Relaxed structures from a DFT study of interstitial H near the interface of orthorhombic HfO2(100) on amorphous SiO2

They can include metastable forms and reference structures, such as a clean host or a free molecule. Learned potentials proposed many of the starting structures, and made any amorphous part.

A periodic cell (HHf100O348Si74, net moment 1 μB), relaxed in HSE06:
523
Lattice="11.312 11.2991 0 -11.2096 11.2991 0 0 0 25.829" pbc="T T T"
O -1.592 7.957 0.021
O -0.065 10.21 0.044
O -1.562 19.265 0.012
O -0.046 21.508 0.045
O 2.888 5.996 0.134
O -6.322 7.638 0.213
O 4.94 7.646 0.231
O -4.008 8.814 0.233
O -4.297 12.232 0.159
O 6.773 12.379 0.156
O 2.925 17.311 0.168
O 0.38 6.777 0.326
O 7.246 8.845 0.27
O -1.843 13.213 0.264
O 9.333 13.21 0.289
O 0.389 18.058 0.326
O -8.804 10.937 0.364
O 2.482 10.906 0.385
O 4.924 15.444 0.434
O -6.271 15.534 0.361
Hf 2.468 13.137 0.94
Hf -2.14 15.392 0.942
Hf 1.132 16.247 0.945
Hf -2.154 4.111 0.96
Hf 1.15 5.012 1.04
Hf -8.896 13.113 1.048
Hf -7.707 9.299 1.089
Hf 3.559 9.27 1.082
Hf -0.006 8.571 1.207
Hf -5.358 14.031 1.194
Hf 0.04 19.857 1.199
Hf 4.622 5.864 1.319
Hf -4.403 10.61 1.306
Hf 6.798 10.678 1.26
Hf 4.67 17.176 1.289
Hf -3.06 7.366 1.393
Hf -0.755 11.904 1.432
Hf 10.447 11.896 1.435
Hf 5.94 14.091 1.362
Hf -3.012 18.675 1.407
O 8.753 10.71 1.747
O -2.446 10.683 1.771
O -7.043 12.906 1.753
O 4.284 12.897 1.788
O -0.341 15.005 1.848
O -0.37 3.697 1.864
O -4.704 6.191 1.882
O 1.865 8.418 1.893
O -4.656 17.537 1.897
O 1.905 19.739 1.897
O 0.914 1.079 2.45
O 5.304 10.037 2.395
O -5.979 10.055 2.401
O -3.53 14.619 2.399
O 7.729 14.618 2.427
O 2.071 14.693 2.425
O 2.001 3.345 2.483
O 1.012 12.393 2.451
O 3.074 5.544 2.577
O -2.406 5.589 2.578
O -7.113 7.874 2.635
O -1.392 7.91 2.563
O -2.357 16.892 2.571
O -1.325 19.201 2.561
O 4.151 7.845 2.662
O -0.233 10.181 2.682
O -4.768 12.308 2.695
O 6.515 12.302 2.728
O 3.277 16.863 2.667
O -0.225 21.485 2.678
O 0.679 6.137 2.938
O -3.803 8.701 2.933
O 0.774 17.425 2.942
O 7.482 8.66 2.987
O -8.264 10.704 3.006
O 3.021 10.675 3.033
O 5.351 15.287 3.041
O -5.976 15.404 2.973
O -1.503 1.618 3.112
O -1.432 12.916 3.101
Hf 0.228 2.837 3.642
Hf -4.233 5.09 3.643
Hf 2.408 7.3 3.617
Hf -6.617 11.819 3.577
Hf 4.641 11.802 3.6
Hf 0.314 14.137 3.602
Hf -4.191 16.38 3.605
Hf 2.463 18.587 3.603
Hf -2.007 9.674 3.705
Hf 9.235 9.653 3.716
Hf 3.421 4.061 3.991
Hf -1.019 6.291 4.027
Hf 5.64 8.545 3.962
Hf -5.636 8.565 3.953
Hf -10.005 10.815 3.987
Hf 1.271 10.84 3.983
Hf -3.303 13.118 3.976
Hf 7.963 13.106 4.024
Hf 3.474 15.352 4.013
Hf -0.951 17.569 4.01
O -0.969 4.232 4.53
O -5.451 6.506 4.475
O 5.811 6.502 4.491
O 1.25 8.751 4.505
O -3.196 11.063 4.509
O 8.078 11.061 4.538
O -7.713 13.276 4.458
O 3.541 13.259 4.462
O -0.9 15.52 4.517
O 1.305 20.046 4.507
O 0.51 1.271 5.015
O -1.737 8.08 5.049
O -6.221 10.326 5.005
O 5.054 10.312 5.015
O 0.565 12.586 5.016
O -3.95 14.854 5.03
O -1.678 19.368 5.047
O 2.75 5.798 5.084
O 7.325 14.856 5.059
O 2.791 17.103 5.111
O 1.658 3.534 5.221
O -2.833 5.809 5.204
O -7.332 8.054 5.236
O 3.924 8.05 5.245
O -0.586 10.342 5.246
O 1.726 14.834 5.209
O -2.774 17.098 5.197
O -5.056 12.598 5.289
O 6.211 12.593 5.312
O -0.536 21.628 5.256
O 0.18 6.517 5.717
O -4.339 8.798 5.66
O 6.928 8.793 5.678
O -8.803 11.047 5.712
O 2.461 11.048 5.722
O -2.09 13.323 5.733
O -6.559 15.547 5.711
O 4.708 15.551 5.718
O 0.223 17.809 5.72
O 9.189 13.327 5.751
Hf -4.438 10.86 6.249
Hf -2.2 4.073 6.29
Hf 4.558 6.316 6.258
Hf 0.071 8.602 6.257
Hf 6.825 10.848 6.269
Hf -8.914 13.093 6.258
Hf 2.344 13.092 6.265
Hf -2.147 15.365 6.267
Hf 4.603 17.622 6.261
Hf 0.122 19.888 6.259
Hf 1.354 5.111 6.644
Hf -3.186 7.405 6.584
Hf -7.623 9.641 6.598
Hf 3.638 9.637 6.604
Hf -0.898 11.936 6.591
Hf 10.369 11.923 6.604
Hf -5.38 14.167 6.638
Hf 1.405 16.411 6.644
Hf -3.126 18.688 6.579
Hf 5.881 14.166 6.655
O -4.868 6.209 7.106
O 1.908 8.528 7.131
O -4.815 17.507 7.11
O 1.963 19.823 7.128
O -0.369 3.967 7.168
O -2.626 10.789 7.153
O 8.637 10.792 7.17
O -7.101 13.036 7.177
O 4.161 13.039 7.184
O -0.318 15.258 7.158
O 0.827 1.135 7.577
O -1.402 7.931 7.625
O -5.867 10.205 7.627
O 5.391 10.203 7.638
O 0.873 12.435 7.577
O -1.351 19.227 7.628
O 3.135 5.645 7.666
O -3.609 14.727 7.692
O 7.656 14.725 7.707
O 3.192 16.941 7.675
O -2.521 5.667 7.816
O -6.999 7.945 7.834
O 4.26 7.944 7.842
O -0.27 10.176 7.795
O -2.468 16.962 7.815
O -0.216 21.47 7.804
O 1.981 3.379 7.912
O -4.715 12.456 7.935
O 6.546 12.454 7.948
O 2.031 14.677 7.907
O 0.764 6.24 8.335
O -3.765 8.531 8.318
O 7.499 8.528 8.324
O 0.816 17.539 8.334
O -1.522 1.74 8.415
O -8.192 10.777 8.359
O 3.068 10.779 8.364
O -1.476 13.04 8.406
O -5.975 15.241 8.409
O 5.288 15.242 8.414
Hf 0.183 2.87 8.925
Hf -4.343 5.196 8.89
Hf 2.495 7.398 8.856
Hf -2.072 9.701 8.852
Hf 9.189 9.695 8.86
Hf -6.488 11.937 8.926
Hf 4.772 11.934 8.934
Hf 0.23 14.169 8.919
Hf -4.292 16.493 8.886
Hf 2.547 18.698 8.854
Hf -10.04 10.78 9.132
Hf 1.217 10.78 9.127
Hf -1.092 6.394 9.164
Hf -1.042 17.691 9.163
Hf 3.414 4.018 9.328
Hf -5.583 8.672 9.27
Hf 5.68 8.666 9.274
Hf -3.315 13.215 9.321
Hf 7.95 13.212 9.331
Hf 3.462 15.318 9.328
O 1.207 8.73 9.642
O 1.261 20.029 9.644
O -5.584 6.578 9.672
O 5.675 6.574 9.675
O -0.984 4.329 9.815
O -0.936 15.627 9.808
O -3.023 11.217 9.935
O 8.244 11.214 9.947
O -7.692 13.25 9.967
O 3.569 13.25 9.97
O 0.632 1.217 10.085
O 0.68 12.517 10.083
O 2.722 5.811 10.232
O -1.701 8.137 10.209
O -6.119 10.433 10.221
O 5.145 10.431 10.227
O 2.774 17.112 10.233
O -1.647 19.432 10.215
O -0.598 10.34 10.328
O -0.542 21.637 10.335
O -2.882 5.949 10.371
O -3.938 14.998 10.382
O 7.325 14.999 10.386
O -2.831 17.248 10.372
O -7.391 8.167 10.506
O 3.869 8.166 10.513
O 1.598 3.527 10.601
O 6.21 12.748 10.593
O -5.053 12.75 10.587
O 1.648 14.828 10.592
O -4.29 8.921 10.94
O 6.974 8.918 10.944
O 0.001 6.542 10.997
O -6.577 15.589 11.033
O 4.686 15.589 11.031
O 0.054 17.839 10.995
O -2.154 2.198 11.133
O -9.002 10.814 11.096
O 2.252 10.812 11.096
O -2.103 13.499 11.125
Hf 4.443 6.381 11.416
Hf 0.121 8.635 11.412
Hf 4.496 17.679 11.412
Hf 0.175 19.931 11.414
Hf -2.253 4.258 11.47
Hf -9.045 12.848 11.486
Hf 2.214 12.845 11.482
Hf -2.203 15.557 11.467
Hf -4.555 10.927 11.635
Hf 6.708 10.922 11.641
Hf -1.266 11.709 11.646
Hf 9.995 11.705 11.653
Hf 1.228 5.252 11.83
Hf -3.059 7.534 11.813
Hf 1.285 16.552 11.824
Hf -3.006 18.831 11.819
O -4.899 6.335 12.134
Hf -5.32 14.34 12.078
Hf 5.942 14.337 12.078
O -4.849 17.636 12.136
O 1.81 8.212 12.277
Hf -7.921 9.467 12.278
Hf 3.333 9.469 12.285
O 1.867 19.508 12.274
O -0.447 3.976 12.495
O -0.393 15.279 12.482
O 0.284 1.477 12.586
O -2.828 11.048 12.556
O 8.435 11.044 12.565
O 0.332 12.777 12.584
O 3.003 5.792 12.803
O 3.062 17.087 12.802
O -1.396 8.159 12.855
O -0.306 10.288 12.9
O -7.747 12.305 12.932
O 3.513 12.293 12.926
O -1.34 19.456 12.862
O -0.248 21.585 12.905
O -2.502 5.786 12.954
O -6.097 10.358 13.043
O 5.164 10.351 13.045
O -2.449 17.083 12.956
O -6.655 7.716 13.133
O 4.603 7.713 13.141
O -5.132 12.561 13.091
O 6.129 12.556 13.093
O 1.893 3.27 13.241
O 1.951 14.568 13.222
O -3.755 15.088 13.191
O 7.505 15.088 13.193
Si 0.283 2.862 13.392
Si 0.339 14.168 13.38
Si -5.176 7.202 13.544
Si 6.084 7.201 13.548
O -3.988 8.241 13.519
O 7.274 8.239 13.525
O -6.674 14.709 13.558
O 4.587 14.702 13.554
Si -6.43 11.812 13.745
Si 4.83 11.805 13.743
O 0.857 17.127 13.746
O 0.801 5.831 13.751
Si -0.953 9.258 13.987
Si -0.89 20.553 13.993
Si -3.463 5.137 14.111
Si -3.411 16.435 14.113
O -8.534 9.839 14.152
O 2.718 9.842 14.159
Si 2.277 6.109 14.293
Si 3.213 14.791 14.349
Si 2.334 17.4 14.289
Si 3.162 3.5 14.357
O -4.798 5.984 14.588
O -4.747 17.28 14.59
O -0.265 2.665 14.848
O 0.314 8.709 14.806
O -0.191 13.991 14.842
O 0.38 20 14.806
O 2.891 4.876 15.147
O -2.084 9.594 15.093
O 9.198 9.594 15.108
O 2.94 16.163 15.144
O 2.538 7.421 15.17
Si 1.886 8.909 15.158
O 2.605 18.712 15.162
Si 1.953 20.199 15.15
O -2.578 4.976 15.449
O -6.451 11.978 15.373
O 4.804 11.966 15.37
O 2.893 13.628 15.434
O -8.359 13.642 15.451
O -2.528 16.275 15.453
O -10.82 11.59 15.973
O 0.428 11.597 15.951
Si -0.237 1.755 16.179
Si -0.172 13.071 16.166
Si -7.114 13.126 16.338
Si 4.133 13.114 16.328
O -1.779 7.348 16.412
O -1.713 18.642 16.418
O -1.729 12.887 16.55
O 5.07 14.445 16.491
O -6.176 14.456 16.507
Si -2.081 8.935 16.587
O 9.524 12.85 16.582
Si -1.999 20.231 16.601
Si -1.881 5.765 16.689
O -9.43 9.505 16.671
O 1.8 9.517 16.679
Si -1.821 17.059 16.691
O -0.487 5.014 17.031
O -0.428 16.305 17.024
Si 0.565 10.46 17.122
Si 0.653 21.744 17.131
O 0.541 2.625 17.294
O 0.611 13.929 17.288
O -3.743 14.377 17.279
O 7.508 14.375 17.255
O -3.507 9.137 17.383
O 7.79 9.143 17.404
O -0.845 9.664 17.363
O -0.755 20.947 17.377
Si -5.196 14.893 17.714
Si 6.052 14.882 17.696
O 3.713 12.682 17.838
Si -2.543 13.467 17.81
Si 8.697 13.469 17.817
O -7.532 12.694 17.851
Si -0.226 3.806 18.091
O -2.668 5.568 18.069
Si -0.161 15.104 18.09
O -5.135 16.465 18.119
O 6.109 16.454 18.101
O -2.6 16.86 18.076
O -10.311 11.259 18.491
O 0.871 11.3 18.475
O -3.158 12.228 18.624
O -1.583 3.099 18.661
O 8.05 12.267 18.664
O -1.511 14.385 18.664
Si -4.221 8.901 18.848
Si 7.084 8.905 18.87
Si -3.965 5.801 18.961
O -5.669 14.071 19.019
O 5.582 14.056 18.998
Si -3.889 17.103 18.977
O -5.833 9.05 19.143
O 5.472 9.055 19.158
O 0.656 4.305 19.32
O -3.996 7.369 19.252
O 7.311 7.373 19.273
Si -6.964 13.16 19.314
Si 4.284 13.151 19.3
O 0.71 15.62 19.318
O 1.264 6.878 19.651
O 1.297 18.194 19.672
O -3.5 9.925 19.867
O 7.811 9.933 19.885
Si 0.325 10.918 19.946
Si -2.797 11.37 19.935
Si 8.479 11.396 19.948
O 0.565 9.343 20.031
O 10.061 11.303 19.996
Si 0.391 22.236 19.951
O -1.227 11.213 20.072
O -6.495 11.862 20.125
O 4.755 11.851 20.107
O 0.561 20.659 20.11
Si 1.152 5.42 20.34
O 3.323 13.963 20.34
Si 1.204 16.726 20.349
O -3.826 5.06 20.381
O -8.208 8.724 20.38
O 3.091 8.683 20.377
O -7.922 13.968 20.366
O -3.756 16.351 20.393
Si 1.552 8.206 20.535
Si -6.601 8.778 20.567
Si 4.694 8.775 20.576
Si 1.575 19.519 20.563
O 2.628 5.101 20.881
O 2.681 16.399 20.878
O 1.044 11.734 21.119
O -10.215 11.771 21.129
O -3.278 12.205 21.201
O 5.118 15.635 21.187
O -6.132 15.658 21.208
O -6.104 7.43 21.314
O 5.216 7.436 21.323
O 8.044 12.188 21.259
Si 3.564 3.918 21.394
Si 3.601 15.197 21.388
O 0.187 5.501 21.641
O -6.215 9.91 21.665
O 5.053 9.916 21.671
Si -6.514 11.481 21.699
Si 4.736 11.486 21.686
Si -4.623 15.916 21.68
Si 6.617 15.917 21.664
O 0.24 16.797 21.652
O 1.065 7.921 22.057
O 1.124 19.211 22.09
O 7.276 14.569 22.236
O 3.315 11.752 22.341
O -3.992 14.557 22.251
O -7.937 11.75 22.362
Si -3.964 12.963 22.409
Si 7.289 12.976 22.408
Si 1.742 11.952 22.541
O 5.799 12.371 22.516
Si -9.51 11.951 22.551
O -5.457 12.353 22.554
O -4.783 5.775 22.796
Si 0.462 6.605 22.803
O -4.696 17.073 22.811
Si 0.502 17.895 22.82
Si -5.82 7.021 22.858
Si 5.481 7.023 22.868
O 3.342 3.699 22.999
O 3.391 14.963 22.982
O 1.429 13.419 23.143
O 1.41 2.112 23.203
O 4.099 6.693 23.616
O -10.019 10.868 23.65
O 4.123 17.984 23.629
O -0.886 6.741 23.673
O -5.116 8.224 23.707
O 6.183 8.216 23.731
O 1.261 10.863 23.651
O -3.061 12.68 23.722
O -0.86 18.045 23.665
O 1.636 6.203 23.817
O 8.134 12.719 23.768
O 1.66 17.499 23.855
Si 2.503 2.903 24.119
Si 2.555 14.14 24.104
Si 2.838 6.946 24.63
Si 2.868 18.249 24.65
O 3.375 13.046 24.938
O -7.791 13.065 24.902
O 2.667 8.468 25.138
H -6.773 13.216 25.076
Si -5.397 8.674 25.215
Si 5.875 8.67 25.232
Si -10.123 11.045 25.236
Si 1.181 11.044 25.236
Si -3.215 13.161 25.233
O 2.702 19.775 25.15
Si -1.077 6.416 25.265
Si 7.957 13.228 25.262
Si -1.069 17.718 25.255
O 1.922 3.527 25.533
O -0.577 4.788 25.545
O 1.924 14.868 25.468
O -0.573 16.077 25.502
O -6.058 10.09 25.631
O 5.211 10.097 25.615
O -3.74 14.653 25.563
O 7.476 14.724 25.63
O 0.585 1.217 25.745
O -2.63 5.872 25.805
O 0.678 12.51 25.754
O -2.612 17.176 25.809
